Relaxed structures from a DFT study of these cases:
- RuO4 adsorbed on a full inhibitor layer of pyridine (bound by pyridine → C5H4N* + ½ H2; 4.5 per nm²) on bare TiN(100)
- the reaction RuO4 → RuO3* + O* at a full inhibitor layer of pyridine (bound by pyridine → C5H4N* + ½ H2; 4.5 per nm²) on bare TiN(100)
- RuO4 adsorbed on a full inhibitor layer of pyridine (bound by pyridine → C5H4N* + ½ H2; 4.5 per nm²), less one molecule per cell, on bare TiN(100)
- the reaction RuO4 → RuO3* + O* at a full inhibitor layer of pyridine (bound by pyridine → C5H4N* + ½ H2; 4.5 per nm²), less one molecule per cell, on bare TiN(100)

They can include metastable forms and reference structures, such as a clean host or a free molecule. Learned potentials proposed many of the starting structures, and made any amorphous part.

A slab (C40H32N88O4RuTi80, net moment 1.1 μB), relaxed in r2SCAN+rVV10 with the first 80 atoms held:
245
Lattice="13.3585 0 0 0 13.3585 0 0 0 25" pbc="T T F"
N 0 0 6
N 6.679 0 6
Ti 4.676 0.668 6
Ti 11.355 0.668 6
N 2.672 1.336 6
N 9.351 1.336 6
Ti 0.668 2.004 6
Ti 7.347 2.004 6
N 5.343 2.672 6
N 12.023 2.672 6
Ti 3.34 3.34 6
Ti 10.019 3.34 6
N 1.336 4.008 6
N 8.015 4.008 6
Ti 6.011 4.676 6
Ti 12.691 4.676 6
N 4.008 5.343 6
N 10.687 5.343 6
Ti 2.004 6.011 6
Ti 8.683 6.011 6
N 0 6.679 6
N 6.679 6.679 6
Ti 4.676 7.347 6
Ti 11.355 7.347 6
N 2.672 8.015 6
N 9.351 8.015 6
Ti 0.668 8.683 6
Ti 7.347 8.683 6
N 5.343 9.351 6
N 12.023 9.351 6
Ti 3.34 10.019 6
Ti 10.019 10.019 6
N 1.336 10.687 6
N 8.015 10.687 6
Ti 6.011 11.355 6
Ti 12.691 11.355 6
N 4.008 12.023 6
N 10.687 12.023 6
Ti 2.004 12.691 6
Ti 8.683 12.691 6
Ti 0 0 8.112
Ti 6.679 0 8.112
N 4.676 0.668 8.112
N 11.355 0.668 8.112
Ti 2.672 1.336 8.112
Ti 9.351 1.336 8.112
N 0.668 2.004 8.112
N 7.347 2.004 8.112
Ti 5.343 2.672 8.112
Ti 12.023 2.672 8.112
N 3.34 3.34 8.112
N 10.019 3.34 8.112
Ti 1.336 4.008 8.112
Ti 8.015 4.008 8.112
N 6.011 4.676 8.112
N 12.691 4.676 8.112
Ti 4.008 5.343 8.112
Ti 10.687 5.343 8.112
N 2.004 6.011 8.112
N 8.683 6.011 8.112
Ti 0 6.679 8.112
Ti 6.679 6.679 8.112
N 4.676 7.347 8.112
N 11.355 7.347 8.112
Ti 2.672 8.015 8.112
Ti 9.351 8.015 8.112
N 0.668 8.683 8.112
N 7.347 8.683 8.112
Ti 5.343 9.351 8.112
Ti 12.023 9.351 8.112
N 3.34 10.019 8.112
N 10.019 10.019 8.112
Ti 1.336 10.687 8.112
Ti 8.015 10.687 8.112
N 6.011 11.355 8.112
N 12.691 11.355 8.112
Ti 4.008 12.023 8.112
Ti 10.687 12.023 8.112
N 2.004 12.691 8.112
N 8.683 12.691 8.112
Ti 4.68 0.65 10.242
Ti 11.37 0.673 10.217
N 9.348 1.334 10.246
Ti 0.662 1.994 10.243
Ti 7.328 1.999 10.223
N 5.336 2.666 10.244
N 12.027 2.68 10.24
Ti 3.329 3.305 10.243
Ti 10.022 3.349 10.227
N 8.022 4.013 10.236
Ti 6.03 4.67 10.221
Ti 12.712 4.67 10.218
N 4.004 5.332 10.249
N 10.688 5.357 10.242
Ti 1.979 6.011 10.222
Ti 8.656 6.039 10.217
N 13.356 6.685 10.234
Ti 4.684 7.346 10.241
Ti 11.367 7.375 10.235
N 9.355 8.028 10.243
Ti 0.679 8.682 10.23
Ti 3.326 10.019 10.242
Ti 10.008 10.04 10.236
N 1.335 10.685 10.242
Ti 12.69 11.349 10.229
N 10.682 12.034 10.24
Ti 1.997 12.693 10.248
Ti 8.665 12.667 10.239
N 2.671 1.322 10.253
N 1.339 3.996 10.251
N 6.672 6.679 10.254
N 2.678 8.008 10.261
Ti 7.353 8.689 10.254
N 5.34 9.355 10.278
N 12.021 9.359 10.257
N 8.009 10.682 10.28
Ti 6.022 11.364 10.266
N 4.008 12.015 10.269
N -0.001 13.356 10.259
N 6.681 13.355 10.263
N 4.686 0.668 12.23
Ti 9.356 1.359 12.232
Ti 4.003 5.321 12.233
Ti 10.692 5.354 12.225
N 0.67 8.675 12.215
N 12.678 11.377 12.222
N 11.343 0.734 12.25
N 0.68 1.963 12.307
N 7.391 2.038 12.261
Ti 8.034 4.02 12.338
N 5.982 4.642 12.276
N 12.677 4.726 12.257
N 2.016 5.956 12.262
N 8.72 6.039 12.266
Ti 9.362 8.008 12.35
N 7.308 8.649 12.3
Ti 5.329 9.343 12.296
N 10.058 10.047 12.307
N 1.959 12.655 12.302
Ti 2.662 1.328 12.429
Ti 5.345 2.667 12.361
Ti 12.013 2.695 12.403
N 3.334 3.331 12.432
N 10.024 3.356 12.403
Ti 1.331 3.996 12.372
Ti 6.663 6.652 12.441
Ti 13.342 6.704 12.405
N 4.668 7.321 12.416
N 11.359 7.355 12.414
Ti 2.675 7.972 12.388
Ti 12.023 9.396 12.393
N 3.335 10.009 12.421
Ti 1.36 10.658 12.42
N 6.015 11.35 12.447
Ti 4.007 12.023 12.4
Ti 10.655 12.051 12.396
N 8.679 12.7 12.418
Ti 13.329 13.334 12.398
Ti 6.694 0.015 12.458
Ti 8.017 10.655 12.495
C 3.056 0.585 14.439
N 5.761 2.111 14.409
C 12.708 3.163 14.435
N 0.605 3.718 14.434
N 7.816 4.684 14.389
C 0.73 7.052 14.425
N 2.031 7.474 14.418
N 9.068 8.54 14.395
N 12.688 9.86 14.417
C 0.631 10.264 14.424
C 11.23 12.627 14.404
N 3.689 12.733 14.427
C 6.433 0.918 14.474
C 7.059 5.826 14.466
C 8.443 9.754 14.525
N 12.526 13.054 14.475
H 9.886 6.838 15.234
H 8.94 3.225 15.315
H 4.951 3.755 15.359
C 5.493 2.825 15.506
C 8.346 4.119 15.478
H 2.188 4.517 15.493
C 2.74 7.564 15.549
C 9.433 7.803 15.45
H 3.768 7.898 15.452
H 10.945 9.565 15.463
H 4.63 11.216 15.453
H 9.408 12.382 15.484
C 1.205 4.059 15.577
C 11.993 9.79 15.556
C 4.093 12.153 15.562
C 10.445 12.678 15.555
C 13.059 0.015 15.656
H 0.743 0.3 15.651
C 6.869 0.502 15.733
C 2.814 1.176 15.675
H 2.324 2.137 15.706
H 11.08 2.554 15.685
C 12.068 2.999 15.663
C 6.747 6.306 15.739
H 12.428 6.568 15.69
C 0.117 6.856 15.66
C 1.264 10.426 15.654
H 2.319 10.658 15.687
H 6.14 7.2 15.835
O 5.364 9.252 15.833
C 8.195 10.181 15.83
H 7.395 12.921 15.823
H 7.625 11.084 16.001
C 8.121 4.619 16.75
C 9.255 8.238 16.75
C 12.333 0.005 16.837
C 5.894 2.425 16.768
C 0.62 3.861 16.818
C 0.831 6.991 16.844
C 2.181 7.299 16.79
C 12.569 10.009 16.794
C 0.569 10.285 16.846
C 3.844 12.704 16.81
C 10.984 13.053 16.78
C 3.182 0.559 16.863
C 6.607 1.241 16.88
C 12.698 3.333 16.859
C 7.273 5.709 16.882
C 8.621 9.456 16.939
H 5.656 3.036 17.628
H 8.569 4.132 17.608
H 9.577 7.623 17.58
Ru 5.235 9.476 17.564
H 1.154 4.146 17.715
H 2.783 7.401 17.683
H 11.957 9.945 17.685
H 4.187 12.196 17.699
H 10.367 13.074 17.672
H 12.826 0.266 17.765
H 6.934 0.879 17.848
H 2.975 1.034 17.817
H 12.198 3.175 17.808
H 0.341 6.837 17.8
H 1.093 10.401 17.789
H 7.033 6.125 17.853
H 8.418 9.83 17.936
O 3.583 9.777 17.957
O 6.138 10.873 18.026
O 5.796 8.037 18.321

A slab (C40H32N88O4RuTi80), relaxed in r2SCAN+rVV10 with the first 80 atoms held:
245
Lattice="13.3585 0 0 0 13.3585 0 0 0 25" pbc="T T F"
N 0 0 6
N 6.679 0 6
Ti 4.676 0.668 6
Ti 11.355 0.668 6
N 2.672 1.336 6
N 9.351 1.336 6
Ti 0.668 2.004 6
Ti 7.347 2.004 6
N 5.343 2.672 6
N 12.023 2.672 6
Ti 3.34 3.34 6
Ti 10.019 3.34 6
N 1.336 4.008 6
N 8.015 4.008 6
Ti 6.011 4.676 6
Ti 12.691 4.676 6
N 4.008 5.343 6
N 10.687 5.343 6
Ti 2.004 6.011 6
Ti 8.683 6.011 6
N 0 6.679 6
N 6.679 6.679 6
Ti 4.676 7.347 6
Ti 11.355 7.347 6
N 2.672 8.015 6
N 9.351 8.015 6
Ti 0.668 8.683 6
Ti 7.347 8.683 6
N 5.343 9.351 6
N 12.023 9.351 6
Ti 3.34 10.019 6
Ti 10.019 10.019 6
N 1.336 10.687 6
N 8.015 10.687 6
Ti 6.011 11.355 6
Ti 12.691 11.355 6
N 4.008 12.023 6
N 10.687 12.023 6
Ti 2.004 12.691 6
Ti 8.683 12.691 6
Ti 0 0 8.112
Ti 6.679 0 8.112
N 4.676 0.668 8.112
N 11.355 0.668 8.112
Ti 2.672 1.336 8.112
Ti 9.351 1.336 8.112
N 0.668 2.004 8.112
N 7.347 2.004 8.112
Ti 5.343 2.672 8.112
Ti 12.023 2.672 8.112
N 3.34 3.34 8.112
N 10.019 3.34 8.112
Ti 1.336 4.008 8.112
Ti 8.015 4.008 8.112
N 6.011 4.676 8.112
N 12.691 4.676 8.112
Ti 4.008 5.343 8.112
Ti 10.687 5.343 8.112
N 2.004 6.011 8.112
N 8.683 6.011 8.112
Ti 0 6.679 8.112
Ti 6.679 6.679 8.112
N 4.676 7.347 8.112
N 11.355 7.347 8.112
Ti 2.672 8.015 8.112
Ti 9.351 8.015 8.112
N 0.668 8.683 8.112
N 7.347 8.683 8.112
Ti 5.343 9.351 8.112
Ti 12.023 9.351 8.112
N 3.34 10.019 8.112
N 10.019 10.019 8.112
Ti 1.336 10.687 8.112
Ti 8.015 10.687 8.112
N 6.011 11.355 8.112
N 12.691 11.355 8.112
Ti 4.008 12.023 8.112
Ti 10.687 12.023 8.112
N 2.004 12.691 8.112
N 8.683 12.691 8.112
N 6.681 0.008 10.236
Ti 11.383 0.681 10.216
N 9.351 1.344 10.238
Ti 7.317 2.024 10.218
N 12.031 2.68 10.243
Ti 10.019 3.365 10.233
N 8.018 4.025 10.229
Ti 6.031 4.694 10.24
Ti 12.709 4.667 10.229
N 4.002 5.328 10.249
N 10.679 5.362 10.244
Ti 1.971 5.992 10.217
Ti 8.627 6.056 10.244
N 13.354 6.679 10.241
Ti 4.711 7.372 10.223
Ti 11.368 7.363 10.248
N 2.673 8.005 10.234
Ti 0.662 8.682 10.217
Ti 3.356 10.029 10.236
Ti 10.014 10.024 10.229
N 1.335 10.683 10.24
Ti 12.687 11.359 10.223
N 4.008 12.007 10.235
N 10.687 12.035 10.228
Ti 8.675 12.673 10.205
Ti 4.666 0.62 10.279
N 2.676 1.306 10.263
Ti 0.675 1.984 10.265
N 5.335 2.667 10.269
Ti 3.335 3.274 10.258
N 1.34 3.983 10.256
N 6.671 6.695 10.261
N 9.349 8.028 10.275
Ti 7.339 8.704 10.273
N 5.345 9.35 10.296
N 12.016 9.357 10.253
N 8.016 10.695 10.252
Ti 5.991 11.351 10.251
Ti 2.028 12.68 10.284
N 0.012 13.351 10.271
Ti 9.368 1.366 12.213
Ti 3.988 5.305 12.218
Ti 10.695 5.351 12.228
N 0.666 8.667 12.207
N 6.047 11.406 12.242
N 12.679 11.375 12.224
N 4.691 0.616 12.276
N 11.345 0.734 12.259
N 0.686 1.949 12.331
N 7.387 2.043 12.26
Ti 8.017 4.032 12.331
N 5.98 4.69 12.333
N 12.673 4.724 12.263
N 2.013 5.95 12.269
N 8.667 6.051 12.304
N 4.614 7.291 12.283
Ti 2.648 7.965 12.32
N 7.395 8.708 12.307
N 3.285 9.964 12.28
N 10.041 10.042 12.349
N 8.697 12.735 12.329
Ti 6.7 0.061 12.396
Ti 5.346 2.675 12.397
Ti 12.011 2.698 12.41
N 3.343 3.313 12.446
N 10.024 3.364 12.392
Ti 1.333 3.976 12.378
Ti 0.018 6.699 12.428
N 11.357 7.355 12.399
Ti 9.341 8.019 12.388
Ti 12.014 9.367 12.374
Ti 1.312 10.679 12.399
Ti 10.678 12.044 12.369
N 1.996 12.612 12.365
Ti 13.304 13.354 12.422
Ti 2.707 1.243 12.459
Ti 8.041 10.759 12.533
Ti 5.363 9.285 12.736
Ti 6.626 6.678 12.814
Ti 4.157 11.764 12.947
O 5.899 8.045 14.211
O 4.777 10.475 14.164
O 7.97 10.844 14.331
C 6.438 0.817 14.437
N 5.778 2.019 14.434
C 12.683 3.198 14.448
N 0.57 3.778 14.448
N 7.874 4.448 14.434
N 2.154 7.592 14.379
N 12.632 9.803 14.403
C 0.556 10.274 14.424
C 11.186 12.572 14.406
H 10.715 6.397 14.531
C 0.87 7.122 14.462
N 12.455 13.068 14.5
C 3.003 0.651 14.558
C 7.125 5.564 14.655
N 9.207 7.808 14.718
N 3.627 12.811 14.748
Ru 6.814 9.508 15.027
H 8.966 2.855 15.158
C 10.098 6.938 15.243
H 3.918 8.176 15.282
C 8.394 3.734 15.438
H 10.881 9.399 15.413
H 4.927 3.575 15.49
H 2.117 4.648 15.503
C 2.912 7.812 15.461
C 11.914 9.698 15.526
H 9.374 12.153 15.453
C 10.377 12.551 15.545
H 2.138 2.304 15.581
C 5.468 2.636 15.577
C 1.139 4.18 15.587
C 8.406 8.485 15.588
C 12.937 0.079 15.689
C 6.819 0.275 15.666
H 0.601 0.423 15.705
C 2.62 1.35 15.704
H 11.055 2.589 15.698
C 12.032 3.058 15.675
C 0.345 6.971 15.743
C 1.14 10.511 15.665
H 2.175 10.818 15.705
H 7.31 12.668 15.677
H 12.682 6.639 15.851
C 6.825 5.888 15.982
H 4.425 11.399 16.028
C 3.876 12.334 15.981
H 6.196 6.747 16.181
C 10.307 6.749 16.589
O 6.163 9.935 16.556
C 2.427 7.609 16.742
C 5.819 2.124 16.812
C 0.537 4.016 16.826
C 8.191 4.076 16.761
C 12.444 9.989 16.77
C 0.415 10.375 16.84
C 10.862 12.99 16.771
C 12.18 0.053 16.85
C 6.517 0.925 16.855
C 12.632 3.45 16.867
H 11.007 5.996 16.926
C 1.105 7.215 16.88
C 2.813 0.848 16.981
C 7.367 5.161 17.033
C 8.671 8.435 16.973
C 3.46 12.989 17.124
H 8.635 3.48 17.548
C 9.614 7.568 17.476
H 3.066 7.805 17.595
H 8.064 9.049 17.625
H 11.815 9.913 17.648
H 5.545 2.659 17.712
H 1.048 4.353 17.719
H 10.227 12.978 17.652
H 12.628 0.379 17.781
H 6.798 0.486 17.807
H 2.474 1.41 17.847
H 12.12 3.308 17.814
H 0.882 10.586 17.797
H 0.666 7.091 17.865
H 7.154 5.443 18.059
H 3.671 12.554 18.093
H 9.786 7.5 18.546

A slab (C35H28N87O4RuTi80), relaxed in r2SCAN+rVV10 with the first 80 atoms held:
235
Lattice="13.3585 0 0 0 13.3585 0 0 0 25" pbc="T T F"
N 0 0 6
N 6.679 0 6
Ti 4.676 0.668 6
Ti 11.355 0.668 6
N 2.672 1.336 6
N 9.351 1.336 6
Ti 0.668 2.004 6
Ti 7.347 2.004 6
N 5.343 2.672 6
N 12.023 2.672 6
Ti 3.34 3.34 6
Ti 10.019 3.34 6
N 1.336 4.008 6
N 8.015 4.008 6
Ti 6.011 4.676 6
Ti 12.691 4.676 6
N 4.008 5.343 6
N 10.687 5.343 6
Ti 2.004 6.011 6
Ti 8.683 6.011 6
N 0 6.679 6
N 6.679 6.679 6
Ti 4.676 7.347 6
Ti 11.355 7.347 6
N 2.672 8.015 6
N 9.351 8.015 6
Ti 0.668 8.683 6
Ti 7.347 8.683 6
N 5.343 9.351 6
N 12.023 9.351 6
Ti 3.34 10.019 6
Ti 10.019 10.019 6
N 1.336 10.687 6
N 8.015 10.687 6
Ti 6.011 11.355 6
Ti 12.691 11.355 6
N 4.008 12.023 6
N 10.687 12.023 6
Ti 2.004 12.691 6
Ti 8.683 12.691 6
Ti 0 0 8.112
Ti 6.679 0 8.112
N 4.676 0.668 8.112
N 11.355 0.668 8.112
Ti 2.672 1.336 8.112
Ti 9.351 1.336 8.112
N 0.668 2.004 8.112
N 7.347 2.004 8.112
Ti 5.343 2.672 8.112
Ti 12.023 2.672 8.112
N 3.34 3.34 8.112
N 10.019 3.34 8.112
Ti 1.336 4.008 8.112
Ti 8.015 4.008 8.112
N 6.011 4.676 8.112
N 12.691 4.676 8.112
Ti 4.008 5.343 8.112
Ti 10.687 5.343 8.112
N 2.004 6.011 8.112
N 8.683 6.011 8.112
Ti 0 6.679 8.112
Ti 6.679 6.679 8.112
N 4.676 7.347 8.112
N 11.355 7.347 8.112
Ti 2.672 8.015 8.112
Ti 9.351 8.015 8.112
N 0.668 8.683 8.112
N 7.347 8.683 8.112
Ti 5.343 9.351 8.112
Ti 12.023 9.351 8.112
N 3.34 10.019 8.112
N 10.019 10.019 8.112
Ti 1.336 10.687 8.112
Ti 8.015 10.687 8.112
N 6.011 11.355 8.112
N 12.691 11.355 8.112
Ti 4.008 12.023 8.112
Ti 10.687 12.023 8.112
N 2.004 12.691 8.112
N 8.683 12.691 8.112
N 13.356 0.003 10.247
Ti 4.689 0.656 10.237
Ti 11.369 0.675 10.226
N 9.349 1.338 10.244
Ti 7.328 2.01 10.224
N 12.029 2.682 10.247
Ti 3.335 3.322 10.247
Ti 10.03 3.351 10.229
N 8.014 4.018 10.234
Ti 12.721 4.678 10.229
N 10.681 5.353 10.247
Ti 8.636 6.047 10.237
N 0.01 6.675 10.228
N 6.664 6.679 10.248
Ti 11.363 7.346 10.222
Ti 0.712 8.641 10.213
N 12.026 9.353 10.238
Ti 3.377 9.98 10.22
Ti 9.985 10.04 10.226
N 1.337 10.69 10.227
Ti 12.656 11.382 10.202
N 10.677 12.035 10.241
Ti 2.01 12.726 10.223
Ti 8.674 12.677 10.239
N 2.677 1.336 10.256
Ti 0.66 1.993 10.25
N 5.34 2.676 10.257
N 1.342 4.003 10.264
Ti 6.009 4.704 10.255
N 4.002 5.327 10.255
Ti 2.015 6.028 10.266
Ti 4.665 7.327 10.268
N 2.682 8.007 10.254
N 9.35 8.027 10.25
Ti 7.31 8.673 10.254
N 5.336 9.337 10.305
N 8.003 10.681 10.257
Ti 6.014 11.339 10.269
N 4.011 12.014 10.251
N 6.682 13.349 10.26
N 4.695 0.654 12.243
Ti 9.36 1.345 12.229
Ti 10.695 5.356 12.231
N 7.366 8.667 12.204
Ti 12.025 9.353 12.21
N 3.287 10.062 12.248
Ti 1.316 10.704 12.181
N 11.341 0.71 12.291
N 0.686 1.962 12.318
N 7.391 2.033 12.266
Ti 8.035 4.013 12.326
N 6.015 4.672 12.319
N 12.677 4.715 12.285
N 1.999 6.017 12.32
N 8.697 6.061 12.309
N 4.629 7.281 12.299
N 0.692 8.724 12.285
N 10.061 10.052 12.278
N 12.704 11.318 12.257
N 1.957 12.665 12.279
Ti 2.686 1.298 12.443
Ti 5.359 2.645 12.374
Ti 12.015 2.688 12.43
N 3.329 3.302 12.398
N 10.031 3.353 12.381
Ti 1.299 3.968 12.387
Ti 0.008 6.689 12.377
N 11.352 7.363 12.384
Ti 9.387 8.048 12.361
Ti 7.984 10.687 12.428
Ti 4.019 12.008 12.358
Ti 10.68 12.022 12.408
N 8.679 12.699 12.414
Ti 13.334 13.354 12.374
Ti 6.7 0.033 12.45
Ti 3.964 5.266 12.517
N 5.993 11.304 12.461
Ti 5.326 9.217 12.691
Ti 6.718 6.691 12.86
Ti 2.675 8.102 12.858
O 6.162 8.067 14.182
O 3.93 8.875 14.186
O 3.964 5.372 14.325
N 5.792 2.09 14.427
N 8.062 4.45 14.422
N 9.107 8.788 14.436
C 8.278 9.877 14.445
C 11.434 12.319 14.445
N 3.643 12.587 14.412
N 12.668 12.91 14.442
C 3.143 0.501 14.474
C 6.481 0.907 14.481
C 12.758 3.066 14.484
N 0.617 3.697 14.453
C 0.344 7.079 14.485
C 7.444 5.637 14.681
N 1.45 7.842 14.705
Ru 4.574 7.141 14.774
H 9.185 2.839 15.055
H 5.027 3.763 15.364
C 8.724 3.771 15.367
H 2.193 4.593 15.44
H 12.032 6.114 15.421
H 4.303 10.875 15.357
H 0.941 0.228 15.496
C 5.579 2.839 15.516
H 10.246 7.427 15.484
C 3.938 11.886 15.514
C 1.245 4.075 15.572
C 12.874 6.784 15.572
C 9.567 8.268 15.578
C 13.338 13.103 15.582
C 7.011 0.532 15.72
C 3.03 1.078 15.743
C 12.213 2.782 15.739
C 7.768 10.294 15.679
H 7.013 11.072 15.695
H 9.913 11.477 15.691
C 10.89 11.939 15.674
H 2.677 2.098 15.825
H 11.274 2.241 15.797
H 7.615 12.994 15.785
C 1.696 8.368 15.914
C 7.482 6.102 16
H 2.591 8.971 16
H 6.992 7.035 16.242
O 4.518 7.078 16.473
C 8.819 4.224 16.667
C 6.052 2.467 16.762
C 0.719 3.821 16.83
C 13.12 7.318 16.827
C 9.186 8.744 16.821
C 3.785 12.415 16.784
C 12.843 12.715 16.817
C 3.346 0.37 16.894
C 6.796 1.299 16.86
C 12.866 3.148 16.912
C 8.214 9.735 16.87
C 11.59 12.123 16.862
C 8.17 5.411 16.987
C 0.862 8.15 16.996
H 9.37 3.652 17.403
H 5.866 3.104 17.618
H 1.256 4.148 17.711
H 12.464 7.095 17.663
H 9.595 8.296 17.718
H 4.031 11.816 17.652
H 0.079 12.884 17.706
H 7.215 0.992 17.814
H 7.816 10.071 17.822
H 11.161 11.8 17.806
H 3.25 0.84 17.868
H 12.433 2.912 17.879
H 1.09 8.609 17.949
H 8.207 5.802 17.999

A slab (C35H28N87O4RuTi80), relaxed in r2SCAN+rVV10 with the first 80 atoms held:
235
Lattice="13.3585 0 0 0 13.3585 0 0 0 25" pbc="T T F"
N 0 0 6
N 6.679 0 6
Ti 4.676 0.668 6
Ti 11.355 0.668 6
N 2.672 1.336 6
N 9.351 1.336 6
Ti 0.668 2.004 6
Ti 7.347 2.004 6
N 5.343 2.672 6
N 12.023 2.672 6
Ti 3.34 3.34 6
Ti 10.019 3.34 6
N 1.336 4.008 6
N 8.015 4.008 6
Ti 6.011 4.676 6
Ti 12.691 4.676 6
N 4.008 5.343 6
N 10.687 5.343 6
Ti 2.004 6.011 6
Ti 8.683 6.011 6
N 0 6.679 6
N 6.679 6.679 6
Ti 4.676 7.347 6
Ti 11.355 7.347 6
N 2.672 8.015 6
N 9.351 8.015 6
Ti 0.668 8.683 6
Ti 7.347 8.683 6
N 5.343 9.351 6
N 12.023 9.351 6
Ti 3.34 10.019 6
Ti 10.019 10.019 6
N 1.336 10.687 6
N 8.015 10.687 6
Ti 6.011 11.355 6
Ti 12.691 11.355 6
N 4.008 12.023 6
N 10.687 12.023 6
Ti 2.004 12.691 6
Ti 8.683 12.691 6
Ti 0 0 8.112
Ti 6.679 0 8.112
N 4.676 0.668 8.112
N 11.355 0.668 8.112
Ti 2.672 1.336 8.112
Ti 9.351 1.336 8.112
N 0.668 2.004 8.112
N 7.347 2.004 8.112
Ti 5.343 2.672 8.112
Ti 12.023 2.672 8.112
N 3.34 3.34 8.112
N 10.019 3.34 8.112
Ti 1.336 4.008 8.112
Ti 8.015 4.008 8.112
N 6.011 4.676 8.112
N 12.691 4.676 8.112
Ti 4.008 5.343 8.112
Ti 10.687 5.343 8.112
N 2.004 6.011 8.112
N 8.683 6.011 8.112
Ti 0 6.679 8.112
Ti 6.679 6.679 8.112
N 4.676 7.347 8.112
N 11.355 7.347 8.112
Ti 2.672 8.015 8.112
Ti 9.351 8.015 8.112
N 0.668 8.683 8.112
N 7.347 8.683 8.112
Ti 5.343 9.351 8.112
Ti 12.023 9.351 8.112
N 3.34 10.019 8.112
N 10.019 10.019 8.112
Ti 1.336 10.687 8.112
Ti 8.015 10.687 8.112
N 6.011 11.355 8.112
N 12.691 11.355 8.112
Ti 4.008 12.023 8.112
Ti 10.687 12.023 8.112
N 2.004 12.691 8.112
N 8.683 12.691 8.112
Ti 11.366 0.671 10.229
N 2.675 1.326 10.246
Ti 0.653 1.989 10.246
Ti 7.297 2.025 10.247
N 5.337 2.681 10.235
N 12.027 2.678 10.247
Ti 3.351 3.316 10.248
Ti 10.035 3.342 10.225
N 8.019 4.017 10.231
Ti 12.716 4.679 10.225
N 10.679 5.351 10.245
Ti 8.637 6.049 10.234
N 0.016 6.671 10.233
N 6.67 6.678 10.236
Ti 11.363 7.346 10.224
N 9.347 8.028 10.249
Ti 0.714 8.634 10.217
N 12.027 9.35 10.24
Ti 3.384 9.978 10.228
Ti 9.983 10.04 10.228
N 1.34 10.683 10.232
Ti 12.657 11.378 10.205
N 10.674 12.033 10.244
Ti 2.015 12.714 10.225
Ti 8.67 12.682 10.246
N 13.356 13.356 10.246
N 6.678 0 10.255
Ti 4.699 0.695 10.279
N 9.341 1.34 10.254
N 1.342 4.002 10.259
Ti 5.998 4.681 10.254
N 4.005 5.329 10.286
Ti 2.031 6.015 10.281
Ti 4.67 7.322 10.263
N 2.683 8.001 10.255
Ti 7.306 8.684 10.259
N 5.338 9.342 10.289
N 8 10.687 10.261
Ti 6.007 11.35 10.279
N 4.013 12.023 10.269
Ti 9.374 1.339 12.24
N 6.062 4.692 12.232
Ti 10.694 5.354 12.229
N 7.361 8.673 12.204
Ti 12.027 9.349 12.212
Ti 1.322 10.693 12.187
N 4.703 0.703 12.284
N 11.337 0.703 12.301
N 0.679 1.957 12.313
N 7.361 2.063 12.305
N 3.259 3.266 12.261
Ti 8.047 3.992 12.32
N 12.675 4.708 12.277
N 8.706 6.058 12.306
N 4.647 7.301 12.255
N 0.688 8.708 12.289
N 10.055 10.049 12.283
N 3.296 10.057 12.264
N 12.707 11.309 12.253
N 1.961 12.658 12.281
Ti 6.688 0.084 12.425
Ti 2.676 1.278 12.417
Ti 12.018 2.686 12.431
N 10.029 3.349 12.381
Ti 1.29 3.969 12.375
N 2.027 5.975 12.367
Ti 13.345 6.683 12.379
N 11.349 7.359 12.386
Ti 9.388 8.049 12.358
Ti 7.966 10.691 12.436
Ti 4.02 11.984 12.379
Ti 10.677 12.014 12.412
N 8.677 12.703 12.4
Ti 13.321 13.349 12.371
N 5.985 11.302 12.459
Ti 4.04 5.276 12.645
Ti 5.314 9.182 12.736
Ti 6.717 6.671 12.844
Ti 5.256 2.843 12.938
Ti 2.668 8.033 12.869
O 4.58 4.064 14.109
O 6.148 7.982 14.177
O 3.897 8.781 14.196
N 0.638 3.702 14.443
N 8.026 4.43 14.417
N 9.077 8.763 14.43
N 3.66 12.623 14.417
N 12.67 12.901 14.442
C 3.149 0.534 14.465
C 6.721 0.725 14.51
C 12.776 3.077 14.486
Ru 4.519 6.958 14.547
C 0.311 7.052 14.486
C 8.253 9.857 14.459
C 11.455 12.27 14.451
N 5.983 1.849 14.741
C 7.384 5.605 14.664
N 1.436 7.781 14.713
H 9.175 2.845 15.074
C 8.689 3.768 15.375
H 2.232 4.592 15.424
H 11.977 6.115 15.411
H 10.197 7.364 15.448
H 4.36 10.938 15.387
H 8.168 12.76 15.371
H 0.936 0.255 15.485
C 3.987 11.949 15.529
C 7.495 0.227 15.566
C 1.277 4.088 15.554
C 12.836 6.761 15.57
C 9.531 8.212 15.56
C 13.353 13.091 15.575
C 3.043 1.132 15.724
C 12.238 2.808 15.748
C 7.75 10.25 15.704
H 7.006 11.036 15.744
H 10.011 11.3 15.698
C 10.962 11.815 15.676
H 2.688 2.153 15.788
H 11.295 2.275 15.818
C 1.706 8.273 15.931
C 5.903 2.395 15.962
H 5.301 3.296 16.031
C 7.373 6.065 15.986
H 2.619 8.847 16.02
O 4.097 6.344 16.067
H 6.86 6.99 16.213
C 8.751 4.226 16.675
C 7.414 0.776 16.838
C 0.757 3.85 16.817
C 13.102 7.264 16.834
C 9.163 8.67 16.814
C 3.855 12.504 16.79
C 12.899 12.648 16.807
C 3.39 0.452 16.882
C 12.901 3.184 16.912
C 8.205 9.673 16.883
C 11.678 11.991 16.855
C 6.574 1.862 17.048
C 8.056 5.39 16.986
C 0.871 8.057 17.013
H 9.308 3.67 17.419
H 8.009 0.37 17.651
H 1.302 4.184 17.69
H 12.444 7.044 17.669
H 9.572 8.202 17.701
H 4.131 11.929 17.665
H 0.143 12.818 17.69
H 3.305 0.939 17.849
H 7.825 10.008 17.843
H 11.288 11.612 17.795
H 12.472 2.961 17.884
H 6.478 2.332 18.019
H 8.06 5.776 18.001
H 1.119 8.488 17.974
